Relaxed structures: P21/c La2Si2O7(001) on R-3 CrCl3(0001)

2 cells of La2Si2O7(001) on 3 of CrCl3(0001), with [110] along [10-10]; the film is strained by +2.1% and −5.0% in the plane and +0.9% along its normal. The learned potential PET-MAD placed the film on the substrate, for up to three pairs of terminations. DFT then relaxed up to 6 Å on each side of the interface, with the rest of the substrate held and the rest of the film rigid, and the same atoms of each slab alone.

The interface (72 Cl, 24 Cr, 24 La, 84 O and 24 Si atoms), relaxed in r2SCAN+rVV10:
228
Lattice="8.9273 5.1542 0 -8.9273 5.1542 0 0 0 56" pbc="T T F"
Cl -1.045 1.619 6.78
Cl -3.855 3.439 6.78
Cl 2.096 3.439 6.78
Cl -7.002 5.25 6.78
Cl -1.051 5.25 6.78
Cl 4.901 5.25 6.78
Cl -4.021 6.773 6.78
Cl 1.93 6.773 6.78
Cl -0.88 8.593 6.78
Cr 0 0 8.114
Cr -2.976 1.718 8.109
Cr 2.976 1.718 8.109
Cr -2.976 5.154 8.114
Cr 2.976 5.154 8.114
Cr 0 6.872 8.109
Cl 1.051 1.622 9.443
Cl -2.096 3.433 9.443
Cl 3.855 3.433 9.443
Cl -4.906 5.253 9.443
Cl 1.045 5.253 9.443
Cl 6.997 5.253 9.443
Cl -1.925 6.776 9.443
Cl 4.026 6.777 9.443
Cl 0.88 8.587 9.443
Cl -0.88 1.721 12.515
Cl -4.026 3.532 12.515
Cl 1.925 3.532 12.515
Cl -6.997 5.055 12.515
Cl -1.045 5.055 12.515
Cl 4.906 5.055 12.515
Cl -3.855 6.875 12.515
Cl 2.096 6.875 12.515
Cl -1.051 8.686 12.515
Cr 0 0 13.844
Cr -5.952 3.436 13.849
Cr 0 3.436 13.849
Cr 5.951 3.436 13.849
Cr -2.976 5.154 13.844
Cr 2.976 5.154 13.844
Cl 0.88 1.715 15.178
Cl -1.93 3.535 15.178
Cl 4.021 3.535 15.178
Cl -4.901 5.059 15.178
Cl 1.051 5.059 15.178
Cl 7.002 5.058 15.178
Cl -2.096 6.869 15.178
Cl 3.855 6.869 15.178
Cl 1.045 8.689 15.178
Cl -1.051 1.814 18.249
Cl -4.021 3.337 18.249
Cl 1.93 3.337 18.249
Cl -6.831 5.157 18.249
Cl -0.88 5.157 18.249
Cl 5.072 5.157 18.249
Cl -4.026 6.968 18.249
Cl 1.925 6.968 18.249
Cl -1.045 8.492 18.249
Cr -2.976 1.718 19.583
Cr 2.976 1.718 19.583
Cr -5.952 3.436 19.578
Cr 0 3.436 19.578
Cr 5.952 3.436 19.578
Cr 0 6.872 19.583
Cl 1.045 1.817 20.912
Cl -1.925 3.34 20.912
Cl 4.026 3.34 20.912
Cl -5.072 5.151 20.912
Cl 0.88 5.151 20.912
Cl 6.831 5.151 20.912
Cl -1.93 6.971 20.912
Cl 4.021 6.971 20.912
Cl 1.051 8.495 20.912
Cl -1.05 1.615 23.991
Cl -3.847 3.45 24.006
Cl 2.096 3.446 23.98
Cl 4.887 5.249 23.972
Cl -7.006 5.257 23.997
Cl -1.051 5.253 24.01
Cl -4.009 6.776 23.987
Cl 1.923 6.775 24.002
Cl -0.873 8.585 23.998
Cr 2.979 1.739 25.303
Cr 8.91 5.146 25.338
Cr -2.973 5.173 25.33
Cr 2.98 5.16 25.33
Cr 5.936 6.837 25.316
Cr 0.006 6.879 25.346
Cl 6.981 5.246 26.629
Cl 1.062 1.646 26.651
Cl -2.079 3.432 26.684
Cl 3.852 3.43 26.666
Cl -4.917 5.267 26.664
Cl 1.059 5.267 26.683
Cl -1.93 6.772 26.684
Cl 4.033 6.756 26.655
Cl 0.863 8.596 26.679
O -0.227 0.357 29.109
O -5.202 3.359 29.11
La -6.986 5.47 29.621
O 6.207 6.076 29.732
La -2.923 3.015 29.802
Si 7.467 5.1 30.088
O -1.895 8.714 30.093
O 2.573 6.225 30.233
Si 2.864 7.787 30.318
O 1.593 8.735 30.58
O -0.966 3.104 31.305
O 4.128 3.769 31.268
La 1.451 4.61 31.287
O -0.304 6.315 31.28
La -2.972 7.248 31.326
O 1.318 1.932 31.409
O -5.327 5.719 31.384
O -4.95 2.929 31.572
O -3.049 4.673 31.613
O 7.994 5.548 31.612
Si -0.222 1.807 31.965
Si -4.601 4.45 32.091
Si 4.201 4.123 32.829
Si -0.219 6.716 32.831
O 5.04 5.436 33.296
O 0.633 8.015 33.303
O 2.664 4.167 33.363
O -1.745 6.798 33.388
O 0.408 5.368 33.525
O -4.084 7.94 33.523
O -0.169 2.069 33.568
La -6.316 6.658 33.62
La -1.743 4.071 33.652
O -4.761 4.615 33.669
O -3.083 2.452 34.671
O -7.576 5.047 34.715
Si 5.27 6.102 34.771
Si 0.809 8.683 34.779
La 1.775 5.057 35.519
La -2.688 7.634 35.519
O 3.905 6.16 35.642
O -0.559 8.737 35.642
O 6.295 5.246 35.698
O 1.831 7.823 35.698
O 1.864 2.567 35.769
O -2.599 5.144 35.769
O -0.525 3.629 35.865
O -4.989 6.206 35.865
La -0.439 1.19 35.983
La -4.903 3.767 35.983
Si 3.149 2.189 36.689
O 4.127 3.465 36.725
Si -1.315 4.766 36.689
O -0.336 6.042 36.725
La 4.912 5.322 37.846
O 2.349 5.594 37.849
La 0.448 7.899 37.846
O -2.115 8.171 37.849
O -3.958 2.682 38.013
O -8.421 5.259 38.013
O -1.653 1.596 38.197
O 2.679 1.711 38.176
O -6.116 4.173 38.197
O -1.785 4.288 38.176
Si -2.479 2.906 38.669
Si -6.943 5.483 38.669
Si 2.136 5.548 39.447
Si -2.327 8.125 39.447
O 1.439 4.165 39.938
O 5.773 4.281 39.916
O -3.024 6.742 39.938
O 1.309 6.858 39.916
O 3.611 5.771 40.11
O -0.852 8.348 40.11
La -0.789 0.552 40.274
O -2.687 2.861 40.268
La -5.253 3.129 40.274
O -7.151 5.438 40.268
O -0.005 2.408 41.392
Si 0.971 3.686 41.426
O -4.469 4.986 41.392
Si -3.493 6.263 41.426
La 4.559 4.683 42.135
La 0.095 7.26 42.135
O 2.257 3.313 42.347
O 0.18 4.822 42.251
O -2.207 5.89 42.347
O -4.284 7.399 42.251
O 6.75 5.781 42.418
O 2.287 8.358 42.418
O 4.679 7.454 42.476
O 0.215 10.031 42.476
La -2.119 3.398 42.599
La -6.583 5.975 42.599
Si 7.77 4.903 43.327
Si 3.306 7.48 43.327
O 2.807 5.954 43.394
O -1.657 8.531 43.394
O 4.432 3.884 44.52
La 1.466 4.372 44.494
O -0.032 6.461 44.52
La -2.998 6.949 44.494
O -0.721 3.084 44.57
O -5.185 5.661 44.57
O 1.42 1.641 44.713
O -3.044 4.218 44.713
O 7.947 5.581 44.799
O 3.483 8.158 44.799
Si -0.11 1.724 45.257
Si -4.574 4.301 45.257
Si 4.302 4.003 46.118
Si -0.162 6.58 46.118
O 2.748 3.725 46.579
O -1.716 6.302 46.579
O 4.603 5.492 46.722
O 0.14 8.069 46.722
O -0.034 2.08 46.811
La -1.841 3.753 46.809
O -4.497 4.657 46.811
O 0.647 5.333 46.757
La -6.305 6.33 46.809
O -3.816 7.91 46.757
O 6.896 4.926 47.948
O 2.433 7.503 47.948
O -2.949 2.271 47.968
O -7.413 4.848 47.968
Si 5.601 5.881 48.066
Si 1.138 8.458 48.066
La 2.509 5.443 48.361
La -1.955 8.02 48.361
O 4.604 5.372 49.245
O 0.141 7.949 49.245

The strained slab of P21/c La2Si2O7(001) alone (24 La, 84 O and 24 Si atoms), relaxed in r2SCAN+rVV10:
132
Lattice="8.9273 5.1542 0 -8.9273 5.1542 0 0 0 33.6" pbc="T T F"
O -0.163 0.254 6.621
O -5.248 3.414 6.802
La -7.002 5.464 7.34
O 6.312 6.12 7.258
La -2.972 3.014 7.53
Si 7.527 5.093 7.626
O -1.907 8.731 7.731
O 2.601 6.261 7.962
Si 2.864 7.825 8.032
O 1.608 8.764 8.373
O -0.989 3.127 8.991
O 4.147 3.809 8.988
La 1.472 4.646 9.007
O -0.295 6.348 9
La -2.939 7.299 9.035
O 1.333 2.011 9.086
O 8.085 5.57 9.141
O -5.32 5.757 9.101
O -4.9 2.965 9.251
O -3.034 4.722 9.339
Si -0.215 1.831 9.615
Si -4.587 4.491 9.801
Si 4.211 4.142 10.551
Si -0.213 6.73 10.554
O 5.053 5.458 11.01
O 0.641 8.027 11.025
O 2.672 4.185 11.083
O -1.736 6.816 11.111
O -0.197 2.033 11.23
O 4.846 2.802 11.242
O 0.41 5.374 11.238
La 2.61 1.515 11.33
La -1.736 4.075 11.361
O -4.779 4.617 11.378
O -3.078 2.468 12.395
O -7.573 5.062 12.439
Si 5.274 6.117 12.49
Si 0.812 8.698 12.499
La 1.777 5.067 13.233
La -2.687 7.644 13.233
O 6.296 5.256 13.412
O 3.906 6.17 13.356
O 1.832 7.833 13.412
O -0.557 8.748 13.356
O 1.866 2.577 13.483
O -2.598 5.154 13.483
O -0.524 3.639 13.579
O -4.988 6.216 13.579
La -0.438 1.2 13.697
La -4.902 3.777 13.697
Si 3.15 2.2 14.403
O 4.129 3.475 14.439
Si -1.313 4.777 14.403
O -0.335 6.052 14.439
La 4.913 5.332 15.56
O 2.35 5.604 15.563
La 0.449 7.909 15.56
O -2.114 8.181 15.563
O -3.956 2.692 15.727
O -8.42 5.269 15.727
O -1.651 1.607 15.911
O 2.68 1.722 15.89
O -6.115 4.184 15.911
O -1.784 4.299 15.89
Si -2.478 2.916 16.383
Si -6.942 5.493 16.383
Si 2.138 5.558 17.161
Si -2.326 8.136 17.161
O 5.774 4.291 17.63
O 1.311 6.868 17.63
O 1.44 4.175 17.652
O -3.023 6.752 17.652
O 3.613 5.781 17.824
O -0.851 8.358 17.824
La -0.788 0.562 17.988
O -2.686 2.871 17.982
La -5.252 3.139 17.988
O -7.149 5.448 17.982
O -0.004 2.419 19.106
Si 0.972 3.696 19.14
O -4.467 4.996 19.106
Si -3.492 6.273 19.14
La 4.56 4.693 19.849
La 0.096 7.27 19.849
O 0.181 4.832 19.965
O -4.282 7.409 19.965
O 2.258 3.324 20.061
O 6.752 5.791 20.131
O -2.205 5.901 20.061
O 2.288 8.368 20.131
O 4.68 7.465 20.19
O 0.217 10.042 20.19
La -2.117 3.409 20.313
La -6.581 5.986 20.313
Si 7.771 4.913 21.041
Si 3.308 7.49 21.041
O 2.808 5.964 21.108
O -1.655 8.541 21.108
O 4.434 3.895 22.234
La 1.467 4.383 22.208
O -0.03 6.472 22.234
La -2.997 6.96 22.208
O -0.72 3.094 22.284
O -5.183 5.671 22.284
O 1.421 1.652 22.427
O -3.043 4.229 22.427
O 7.949 5.591 22.513
O 3.485 8.168 22.513
Si -0.109 1.734 22.97
Si -4.572 4.311 22.97
Si 4.303 4.013 23.832
Si -0.16 6.59 23.832
O 2.749 3.736 24.293
O -1.714 6.313 24.293
O 4.605 5.503 24.436
O 0.141 8.08 24.436
O -0.032 2.091 24.525
La -1.84 3.764 24.523
O -4.496 4.668 24.525
O 0.649 5.343 24.471
La -6.304 6.341 24.523
O -3.815 7.921 24.471
O -2.948 2.281 25.682
O -7.412 4.858 25.682
O 6.898 4.936 25.662
O 2.434 7.513 25.662
Si 5.603 5.891 25.779
Si 1.139 8.468 25.779
La 2.51 5.454 26.075
La -1.954 8.031 26.075
O 4.606 5.382 26.959
O 0.142 7.959 26.959

The interface (72 Cl, 24 Cr, 24 La, 84 O and 24 Si atoms), relaxed in r2SCAN+rVV10:
228
Lattice="8.9273 5.1542 0 -8.9273 5.1542 0 0 0 57.6" pbc="T T F"
Cl -1.045 1.619 7.163
Cl -3.855 3.439 7.163
Cl 2.096 3.439 7.163
Cl -7.002 5.25 7.163
Cl -1.051 5.25 7.163
Cl 4.901 5.25 7.163
Cl -4.021 6.773 7.163
Cl 1.93 6.773 7.163
Cl -0.88 8.593 7.163
Cr 0 0 8.497
Cr -2.976 1.718 8.492
Cr 2.976 1.718 8.492
Cr -2.976 5.154 8.497
Cr 2.976 5.154 8.497
Cr 0 6.872 8.492
Cl 1.051 1.622 9.826
Cl -2.096 3.433 9.826
Cl 3.855 3.433 9.826
Cl -4.906 5.253 9.826
Cl 1.045 5.253 9.826
Cl 6.997 5.253 9.826
Cl -1.925 6.776 9.826
Cl 4.026 6.777 9.826
Cl 0.88 8.587 9.826
Cl -0.88 1.721 12.898
Cl -4.026 3.532 12.898
Cl 1.925 3.532 12.898
Cl -6.997 5.055 12.898
Cl -1.045 5.055 12.898
Cl 4.906 5.055 12.898
Cl -3.855 6.875 12.898
Cl 2.096 6.875 12.898
Cl -1.051 8.686 12.898
Cr 0 0 14.226
Cr -5.952 3.436 14.231
Cr 0 3.436 14.231
Cr 5.951 3.436 14.231
Cr -2.976 5.154 14.226
Cr 2.976 5.154 14.226
Cl 0.88 1.715 15.56
Cl -1.93 3.535 15.56
Cl 4.021 3.535 15.56
Cl -4.901 5.059 15.56
Cl 1.051 5.059 15.56
Cl 7.002 5.058 15.56
Cl -2.096 6.869 15.56
Cl 3.855 6.869 15.56
Cl 1.045 8.689 15.56
Cl -1.051 1.814 18.632
Cl -4.021 3.337 18.632
Cl 1.93 3.337 18.632
Cl -6.831 5.157 18.632
Cl -0.88 5.157 18.632
Cl 5.072 5.157 18.632
Cl -4.026 6.968 18.632
Cl 1.925 6.968 18.632
Cl -1.045 8.492 18.632
Cr -2.976 1.718 19.966
Cr 2.976 1.718 19.966
Cr -5.952 3.436 19.961
Cr 0 3.436 19.961
Cr 5.952 3.436 19.961
Cr 0 6.872 19.966
Cl 1.045 1.817 21.295
Cl -1.925 3.34 21.295
Cl 4.026 3.34 21.295
Cl -5.072 5.151 21.295
Cl 0.88 5.151 21.295
Cl 6.831 5.151 21.295
Cl -1.93 6.971 21.295
Cl 4.021 6.971 21.295
Cl 1.051 8.495 21.295
Cl -1.039 1.61 24.376
Cl -3.861 3.449 24.365
Cl 2.09 3.435 24.396
Cl -6.994 5.252 24.392
Cl -1.049 5.255 24.39
Cl 4.884 5.252 24.369
Cl -4.033 6.769 24.392
Cl 1.937 6.77 24.381
Cl -0.86 8.592 24.382
Cr -2.981 1.723 25.681
Cr 2.957 1.717 25.733
Cr -8.907 5.147 25.732
Cr -2.978 5.144 25.708
Cr 2.959 5.154 25.726
Cr 0.031 6.877 25.725
Cl -2.089 3.421 27.044
Cl 6.962 5.241 27.012
Cl -1.949 6.803 27.037
Cl 1.053 1.601 27.074
Cl 3.842 3.436 27.073
Cl -4.891 5.249 27.084
Cl 1.058 5.267 27.063
Cl 4.04 6.778 27.07
Cl 0.869 8.585 27.058
O -0.694 4.569 29.602
O -0.659 9.675 29.68
La -2.318 5.991 30.124
La 6.638 5.969 30.12
O -0.524 1.991 30.358
O -0.539 7.103 30.511
Si -0.888 3.487 30.779
Si -0.892 8.617 30.869
O -2.555 3.569 30.999
O -2.563 8.719 31.038
O -0.137 3.898 32.164
O -3.569 6.114 32.169
O 5.372 6.122 32.163
O -0.151 9.063 32.248
La -4.605 3.617 32.353
La 4.309 3.619 32.361
O -6.539 4.95 32.466
O 2.383 4.95 32.461
O 2.177 2.478 32.667
O 2.186 7.63 32.655
Si 1.297 3.819 32.928
Si 1.314 8.969 32.948
Si -3.388 6.186 33.788
Si 5.541 6.187 33.783
O -1.838 6.183 34.247
O 7.09 6.181 34.248
O -4.188 7.492 34.318
O 4.741 7.494 34.312
O -4.226 4.935 34.393
O 4.698 4.938 34.388
O 1.106 4.041 34.527
La -6.591 6.229 34.582
La 2.328 6.232 34.577
O 1.159 9.173 34.553
O 0.358 1.459 35.744
O 0.357 6.615 35.748
Si -1.218 1.165 35.761
Si -1.218 6.319 35.761
La -3.911 3.663 36.477
La 5.016 3.663 36.477
O -1.891 2.371 36.6
O -1.891 7.525 36.6
O 2.904 2.341 36.727
O -1.488 4.998 36.656
O 7.439 4.998 36.656
O 2.904 7.495 36.727
O -6.299 4.941 36.823
O 2.629 4.941 36.823
La 0.56 3.647 36.94
La 0.56 8.802 36.94
Si -5.708 6.194 37.647
Si 3.219 6.194 37.647
O -4.114 5.984 37.683
O 4.813 5.984 37.683
O -3.16 3.435 38.806
O 5.767 3.435 38.806
La -2.114 6.234 38.804
La 6.814 6.234 38.804
O 0.093 2.286 38.971
O 0.093 7.44 38.971
O -6.357 6.362 39.133
O 2.57 6.362 39.133
O 0.305 4.902 39.155
O 0.305 10.056 39.155
Si 1.025 1.118 39.627
Si 1.025 6.272 39.627
Si -3.305 3.596 40.405
Si 5.622 3.596 40.405
O -4.852 3.508 40.896
O 4.075 3.508 40.896
O -2.584 4.967 40.873
O 6.343 4.967 40.873
O -2.375 2.43 41.068
O -2.375 7.584 41.068
O 0.883 1.275 41.226
La -0.168 3.631 41.232
O 0.883 6.43 41.226
La -0.168 8.786 41.232
Si -5.501 3.675 42.383
Si 3.426 3.675 42.383
O 1.832 3.881 42.35
O 1.832 9.035 42.35
La -2.844 6.22 43.093
La 6.084 6.22 43.093
O -4.913 4.927 43.209
O 4.014 4.927 43.209
O 3.747 2.374 43.305
O 3.747 7.528 43.305
O -0.383 2.347 43.434
O -0.797 4.87 43.375
O 8.13 4.87 43.375
O -0.383 7.501 43.434
La 1.632 1.052 43.556
La 1.632 6.206 43.556
Si -1.047 3.549 44.285
Si -1.047 8.703 44.285
O -2.619 3.218 44.352
O -2.619 8.372 44.352
La -4.6 3.639 45.477
La 4.327 3.639 45.477
O -3.372 5.801 45.517
O 5.555 5.801 45.517
O -6.966 4.963 45.623
O 1.961 4.963 45.623
O 1.922 2.405 45.703
O 1.922 7.559 45.703
O -0.415 3.714 45.779
O -0.415 8.868 45.779
Si 1.133 3.712 46.236
Si 1.133 8.866 46.236
Si -3.586 6.029 47.118
Si 5.341 6.029 47.118
O -4.44 7.387 47.359
O 4.488 7.387 47.359
O -4.702 4.917 47.563
O 4.225 4.917 47.563
La -6.597 6.281 47.683
La 2.33 6.281 47.683
O 1.309 3.794 47.849
O 1.308 8.948 47.849
O -2.17 5.899 47.903
O 6.757 5.899 47.903
O 0.28 1.196 48.96
O 0.28 6.351 48.96
Si -1.386 1.264 49.236
Si -1.386 6.418 49.236
O -1.751 2.785 49.543
O -1.751 7.939 49.543
La 0.017 3.914 49.849
La 0.017 9.069 49.849
O -1.496 5.38 50.459
O 7.431 5.38 50.459

The strained slab of P21/c La2Si2O7(001) alone (24 La, 84 O and 24 Si atoms), relaxed in r2SCAN+rVV10:
132
Lattice="8.9273 5.1542 0 -8.9273 5.1542 0 0 0 34.56" pbc="T T F"
O -0.732 4.511 6.828
O -0.732 9.665 6.828
La -2.259 5.982 7.42
La 6.669 5.982 7.42
O -0.48 1.958 7.706
O -0.48 7.112 7.707
Si -0.864 3.469 8.046
Si -0.864 8.623 8.046
O -2.532 3.528 8.293
O -2.532 8.682 8.293
O -0.095 3.962 9.394
O -3.538 6.093 9.442
O 5.389 6.094 9.442
O -0.095 9.117 9.394
La -4.588 3.614 9.628
La 4.339 3.614 9.628
O -6.497 4.962 9.733
O 2.431 4.962 9.733
O 2.19 2.491 9.931
O 2.19 7.646 9.931
Si 1.324 3.843 10.182
Si 1.324 8.997 10.182
Si -3.372 6.179 11.06
Si 5.555 6.179 11.06
O -1.821 6.185 11.517
O 7.107 6.185 11.517
O -4.174 7.486 11.583
O 4.753 7.486 11.583
O -4.21 4.931 11.668
O 4.717 4.931 11.668
O 1.109 4.062 11.781
La -6.588 6.238 11.839
La 2.34 6.238 11.839
O 1.11 9.216 11.781
Si -1.205 1.172 13.03
O 0.371 1.474 13.019
Si -1.204 6.326 13.03
O 0.371 6.628 13.019
La -3.901 3.67 13.743
La 5.026 3.67 13.743
O -1.881 2.377 13.865
O -1.478 5.004 13.921
O 7.449 5.005 13.921
O -1.881 7.531 13.865
O 2.914 2.348 13.993
O 2.914 7.502 13.993
O -6.289 4.948 14.089
O 2.639 4.948 14.089
La 0.57 3.654 14.206
La 0.57 8.808 14.206
O -4.104 5.991 14.949
O 4.823 5.991 14.949
Si -5.698 6.201 14.913
Si 3.229 6.201 14.913
O -3.15 3.441 16.072
O 5.777 3.442 16.072
La -2.104 6.24 16.069
La 6.824 6.24 16.069
O 0.103 2.293 16.237
O 0.103 7.447 16.237
O 0.315 4.908 16.421
O -6.347 6.369 16.399
O 2.58 6.369 16.399
O 0.315 10.062 16.421
Si 1.035 1.125 16.893
Si 1.035 6.279 16.893
Si -3.296 3.603 17.671
Si 5.632 3.603 17.671
O -2.575 4.974 18.139
O 6.353 4.974 18.139
O -4.842 3.515 18.162
O 4.085 3.515 18.162
O -2.365 2.437 18.333
O -2.365 7.591 18.333
O 0.893 1.282 18.491
La -0.158 3.638 18.497
O 0.893 6.436 18.491
La -0.158 8.792 18.497
Si -5.491 3.681 19.649
Si 3.436 3.681 19.649
O 1.842 3.887 19.616
O 1.842 9.041 19.616
La -2.834 6.226 20.359
La 6.094 6.226 20.359
O -4.903 4.934 20.474
O 4.024 4.934 20.474
O 3.757 2.381 20.571
O -0.787 4.877 20.641
O 8.14 4.877 20.641
O 3.757 7.535 20.571
O -0.373 2.354 20.7
O -0.373 7.508 20.7
La 1.642 1.059 20.822
La 1.642 6.213 20.822
O -2.609 3.225 21.617
Si -1.037 3.555 21.55
O -2.609 8.379 21.617
Si -1.037 8.709 21.55
La -4.59 3.646 22.742
La 4.337 3.646 22.742
O -3.362 5.808 22.782
O 5.565 5.808 22.782
O -6.956 4.969 22.889
O 1.971 4.969 22.889
O 1.932 2.411 22.969
O -0.405 3.721 23.045
O 1.933 7.565 22.969
O -0.405 8.875 23.045
Si 1.143 3.718 23.502
Si 1.143 8.872 23.502
Si -3.576 6.036 24.384
Si 5.351 6.036 24.384
O -4.43 7.394 24.625
O 4.498 7.394 24.625
O -4.692 4.923 24.828
O 4.235 4.923 24.828
La -6.587 6.287 24.948
La 2.34 6.287 24.948
O 1.318 3.8 25.115
O 1.318 8.954 25.115
O -2.16 5.905 25.169
O 6.767 5.905 25.169
O 0.29 1.203 26.225
O 0.29 6.357 26.225
Si -1.376 1.271 26.502
Si -1.376 6.425 26.502
O -1.741 2.791 26.808
O -1.741 7.946 26.808
La 0.027 3.921 27.115
La 0.027 9.075 27.115
O -1.486 5.386 27.724
O 7.441 5.386 27.724
